Relaxed surfaces of InVO4 (Cmcm)

Miller indices refer to the conventional cell with roughly a = 5.7 Å, b = 8.5 Å, c = 6.6 Å. A slab's termination, or an adsorbate's site, needn't be the most stable one. Unless it was free, the lattice is the bulk crystal's, which may come from another functional.

A (011) slab with H added as an adsorbate (HIn6O24V6, net moment 1 μB), relaxed in RPBE with the first 19 atoms held:
37
Lattice="5.8381 0 0 0 11.1586 0 0 0 22.3214" pbc="T T F"
O 0 5.104 5.954
O 0 10.927 5.988
O 1.406 2.358 6.168
O 4.433 2.358 6.168
V 0 1.471 6.621
In 2.919 3.369 7.247
In 0 9.305 7.205
V 0 5.545 7.488
O 0 7.304 7.529
O 1.522 4.843 8.249
O 4.316 4.843 8.249
O 0 1.369 8.314
O 1.441 9.918 8.7
O 4.397 9.918 8.7
O 2.919 1.905 8.846
O 2.919 7.491 8.9
V 2.919 9.116 9.32
In 0 0 9.911
In 2.919 5.579 9.911
V 2.923 2.029 10.509
O 2.921 3.665 10.927
O 2.888 9.284 10.987
O 1.445 1.218 11.128
O 4.402 1.219 11.132
O 1.528 6.401 11.447
O 4.317 6.396 11.482
O 5.824 9.707 11.534
O 0.004 4.008 11.925
V 0.016 5.671 12.183
In 2.927 7.753 12.466
In 0.011 1.94 12.692
V 5.737 9.594 13.215
O 4.288 8.804 13.683
O 0.072 5.991 13.79
O 1.296 8.392 13.793
O 0.024 11.133 13.878
H 0.823 7.542 14.036

A (011) slab with H added as an adsorbate (HIn6O24V6, net moment 1 μB), relaxed in RPBE with the first 19 atoms held:
37
Lattice="5.8381 0 0 0 11.1586 0 0 0 22.3214" pbc="T T F"
O 0 5.104 5.954
O 0 10.927 5.988
O 1.406 2.358 6.168
O 4.433 2.358 6.168
V 0 1.471 6.621
In 2.919 3.369 7.247
In 0 9.305 7.205
V 0 5.545 7.488
O 0 7.304 7.529
O 1.522 4.843 8.249
O 4.316 4.843 8.249
O 0 1.369 8.314
O 1.441 9.918 8.7
O 4.397 9.918 8.7
O 2.919 1.905 8.846
O 2.919 7.491 8.9
V 2.919 9.116 9.32
In 0 0 9.911
In 2.919 5.579 9.911
V 2.93 2.06 10.498
O 2.912 3.673 10.937
O 2.921 9.263 10.981
O 1.437 1.292 11.096
O 4.423 1.29 11.137
O 1.334 6.135 11.371
O 4.397 6.192 11.378
O 0.022 9.982 11.676
V 5.795 5.689 12.254
In 0.036 1.992 12.554
O 5.763 3.996 12.648
In 3.008 8.16 12.921
V 0.027 10.032 13.384
O 5.737 6.536 13.811
O 0.279 0.548 13.949
O 1.233 8.9 13.937
O 4.35 9.481 13.934
H 0.384 7.396 13.979
